Relaxed surfaces of Ca2Rh3Si (R-3m)

Miller indices refer to the conventional cell with roughly a = 5.5 Å, c = 11.7 Å. A slab's termination, or an adsorbate's site, needn't be the most stable one. Unless it was free, the lattice is the bulk crystal's, which may come from another functional.

A (10-11) slab (16 Ca, 24 Rh and 8 Si atoms), relaxed in r2SCAN:
48
Lattice="5.0174 0 0 -1.0736 9.2274 0 0 0 32.7251" pbc="T T F"
Rh 3.144 5.337 7.792
Ca 0.385 3.527 7.985
Ca 2.349 8.176 8.094
Rh 2.781 3.495 9.62
Rh 4.438 1.212 9.742
Rh 1.412 5.803 9.7
Si 4.094 6.006 9.717
Si 1.915 1.304 9.808
Rh -0.114 8.287 9.756
Ca 0.234 3.487 11.321
Ca 2.256 8.091 11.387
Rh 2.962 1.943 11.946
Rh -0.078 6.578 11.946
Ca 0.602 0.399 12.53
Ca 2.561 4.997 12.456
Rh 1.436 2.612 14.131
Rh -0.093 4.903 14.119
Rh 2.964 0.296 14.16
Si 3.949 2.604 14.156
Si 0.888 7.213 14.154
Rh 3.4 7.211 14.152
Ca 0.291 0.184 15.807
Ca 2.26 4.812 15.784
Rh -0.081 3.252 16.359
Rh 1.878 7.87 16.366
Ca 2.579 1.711 16.918
Ca -0.464 6.31 16.941
Rh -0.094 1.599 18.565
Si 0.908 3.909 18.571
Rh 3.414 3.911 18.573
Rh 1.889 6.219 18.607
Rh 0.36 8.51 18.594
Si 2.865 8.518 18.569
Ca 2.268 1.495 20.195
Ca 4.253 6.126 20.269
Rh 1.875 4.544 20.779
Rh 3.852 9.179 20.779
Ca 4.558 3.031 21.338
Ca 1.562 7.635 21.404
Si 0.955 0.59 22.917
Rh 3.449 0.682 22.983
Rh 1.91 2.835 22.97
Si 2.72 5.116 23.008
Rh 0.385 5.319 23.025
Rh 4.033 7.627 23.105
Ca 4.465 2.946 24.631
Ca 1.412 7.595 24.74
Rh 3.67 5.785 24.933

A (10-11) slab (8 Ca, 12 Rh and 4 Si atoms), relaxed in r2SCAN with the first 12 atoms held:
24
Lattice="5.0174 0 0 -1.9719 4.6137 0 0 0 32.1595" pbc="T T F"
Rh 2.06 1.952 11.936
Ca 4.409 0.402 12.502
Rh 2.06 0.296 14.149
Si 1.074 2.603 14.149
Rh 3.582 2.603 14.149
Ca 4.727 0.191 15.797
Rh 0.088 3.254 16.363
Ca 2.437 1.703 16.928
Rh 0.088 1.598 18.576
Si -0.898 3.905 18.576
Rh 1.61 3.905 18.576
Ca 2.756 1.493 20.223
Rh 3.85 0.77 7.79
Ca -0.43 3.596 7.918
Rh 0.586 1.218 9.685
Rh 2.156 3.596 9.685
Si 2.951 1.364 9.762
Ca -0.266 3.488 11.318
Rh -1.876 4.55 20.792
Ca 0.444 3.019 21.341
Si 4.086 0.615 22.944
Rh 1.57 0.67 23.02
Rh 3.046 2.906 23.02
Ca 0.546 2.952 24.564

A (0001) slab (16 Ca, 24 Rh and 8 Si atoms), relaxed in r2SCAN:
48
Lattice="5.5282 0 0 0 9.5752 0 0 0 30.5055" pbc="T T F"
Si 0 0.005 7.821
Ca 2.764 1.572 7.769
Ca 0 6.307 7.903
Rh 0 1.772 9.277
Rh 1.47 8.681 9.337
Rh 4.059 8.681 9.337
Rh 1.405 4.007 9.517
Rh 4.123 4.007 9.517
Rh 2.764 6.375 9.543
Ca 2.764 1.59 10.853
Ca 0 6.399 10.953
Si 0 3.276 11.373
Si 2.764 7.907 11.445
Ca 0 0.028 11.683
Ca 2.764 4.772 11.902
Rh 1.372 2.39 13.289
Rh 4.157 2.39 13.289
Rh 2.764 9.574 13.295
Rh 0 4.788 13.355
Rh 1.378 7.191 13.366
Rh 4.15 7.191 13.366
Ca 0 9.565 14.737
Ca 2.764 4.802 14.824
Si 2.764 1.597 15.201
Si 0 6.382 15.304
Ca 0 3.177 15.681
Ca 2.764 7.989 15.769
Rh 1.386 0.788 17.139
Rh 4.142 0.788 17.139
Rh 2.764 3.191 17.151
Rh 1.393 5.59 17.217
Rh 4.136 5.59 17.217
Rh 0 7.981 17.211
Ca 0 3.207 18.604
Ca 2.764 7.952 18.823
Si 0 0.072 19.061
Si 2.764 4.704 19.133
Ca 2.764 1.58 19.552
Ca 0 6.39 19.652
Rh 0 1.605 20.963
Rh 1.359 3.973 20.989
Rh 4.169 3.973 20.989
Rh 2.764 6.207 21.228
Rh 1.294 8.873 21.168
Rh 4.234 8.873 21.168
Ca 2.764 1.672 22.602
Ca 0 6.407 22.736
Si 2.764 7.974 22.684

A (01-12) slab (16 Ca, 24 Rh and 8 Si atoms), relaxed in r2SCAN:
48
Lattice="5.0174 0 0 0 11.0565 0 0 0 29.7961" pbc="T T F"
Rh 2.39 0 7.608
Si 0.041 0 7.811
Ca 1.576 2.709 8.192
Ca 1.576 8.347 8.192
Rh 4.081 1.472 9.342
Rh 4.081 9.584 9.342
Rh 4.001 4.198 9.544
Rh 4.001 6.859 9.544
Ca 1.744 0 10.278
Ca 1.646 5.528 10.28
Rh 0.592 2.785 11.12
Rh 0.592 8.272 11.12
Si 2.99 2.823 11.209
Si 2.99 8.233 11.209
Ca 4.424 0 12.09
Ca 4.389 5.528 12.204
Rh 2.059 1.389 13.034
Rh 2.059 9.668 13.034
Rh 2.039 4.149 13.092
Rh 2.039 6.907 13.092
Ca 4.723 2.754 13.934
Ca 4.723 8.302 13.934
Si 1.093 0 14.85
Rh 3.601 0 14.857
Si 1.054 5.528 14.946
Rh 3.563 5.528 14.939
Ca 2.441 2.774 15.862
Ca 2.441 8.282 15.862
Rh 0.109 1.379 16.704
Rh 0.109 9.678 16.704
Rh 0.089 4.14 16.762
Rh 0.089 6.917 16.762
Ca 2.776 0 17.592
Ca 2.74 5.528 17.706
Si 4.174 2.705 18.587
Si 4.174 8.351 18.587
Rh 1.556 2.744 18.676
Rh 1.556 8.313 18.676
Ca 0.502 0 19.516
Ca 0.403 5.528 19.518
Rh 3.164 1.33 20.252
Rh 3.164 9.726 20.252
Rh 3.083 4.056 20.454
Rh 3.083 7.001 20.454
Ca 0.571 2.819 21.605
Ca 0.571 8.238 21.605
Si 2.106 5.528 21.986
Rh 4.775 5.528 22.188

A (20-25) slab (28 Ca, 42 Rh and 14 Si atoms), relaxed in r2SCAN:
84
Lattice="11.0565 0 0 -2.7641 11.1184 0 0 0 26.6891" pbc="T T F"
Si 0.001 0.454 7.726
Ca -0.003 4.46 7.687
Ca 5.534 4.588 7.722
Rh 1.554 2.002 8.387
Rh 9.506 2.006 8.386
Rh 4.16 2.097 8.563
Rh 6.896 2.099 8.562
Rh 0.016 7.476 8.567
Rh 5.51 7.528 8.597
Ca 0.075 10.369 8.586
Ca 5.447 10.39 8.56
Ca 2.754 8.119 9.127
Ca 8.301 8.208 9.054
Si 2.824 3.854 9.374
Si 8.233 3.854 9.38
Rh 0.006 0.115 10.003
Rh 5.525 0.287 10.038
Rh 1.345 5.647 10.01
Rh -1.356 5.664 10.005
Rh 4.178 5.695 10.038
Rh 6.89 5.713 10.034
Ca 0.001 2.986 10.627
Ca 5.528 3.101 10.778
Si -0.003 7.712 10.856
Si 5.528 7.745 10.885
Ca 8.295 1.187 11.044
Ca 2.762 1.186 11.06
Rh -1.392 9.567 11.526
Rh 1.399 9.564 11.503
Rh 4.112 9.573 11.486
Rh 6.937 9.571 11.515
Rh 2.741 4.091 11.791
Rh 8.314 4.092 11.799
Ca 2.754 6.871 12.282
Ca 8.305 6.883 12.262
Si 5.524 0.419 12.437
Si 0.002 0.41 12.48
Ca -0.01 5.118 12.799
Ca 5.541 5.16 12.857
Rh 1.382 2.326 13.345
Rh 6.91 2.326 13.345
Rh 9.677 2.326 13.321
Rh 0 7.885 13.345
Rh 5.528 7.885 13.345
Rh 4.143 2.326 13.369
Ca 5.515 10.611 13.833
Ca 0.01 10.653 13.89
Si 2.762 4.242 14.209
Si 8.297 4.233 14.252
Ca 2.751 8.887 14.427
Ca 8.303 8.899 14.407
Rh 0.023 0.561 14.898
Rh 5.506 0.56 14.89
Rh -1.399 6.206 15.186
Rh 1.392 6.203 15.163
Rh 4.119 6.199 15.174
Rh 6.944 6.197 15.203
Ca 0.002 3.466 15.629
Ca 5.526 3.465 15.645
Si 5.528 8.025 15.804
Si 0.003 8.059 15.833
Ca 8.292 1.551 15.912
Ca 2.763 1.666 16.062
Rh 8.295 4.365 16.651
Rh 2.758 4.537 16.686
Rh -1.345 10.123 16.679
Rh 1.356 10.106 16.684
Rh 4.166 10.057 16.656
Rh 6.878 10.075 16.651
Si -0.06 0.798 17.316
Si 5.588 0.798 17.309
Ca 2.755 7.562 17.635
Ca 8.303 7.651 17.562
Rh 6.925 2.553 18.127
Rh 9.66 2.555 18.126
Ca -0.075 5.401 18.103
Ca 5.609 5.38 18.129
Rh 5.546 8.243 18.092
Rh -0.016 8.294 18.122
Rh 1.21 2.65 18.302
Rh 4.315 2.646 18.303
Ca 8.287 0.064 18.967
Ca 2.768 0.192 19.002
Si 2.763 4.198 18.964
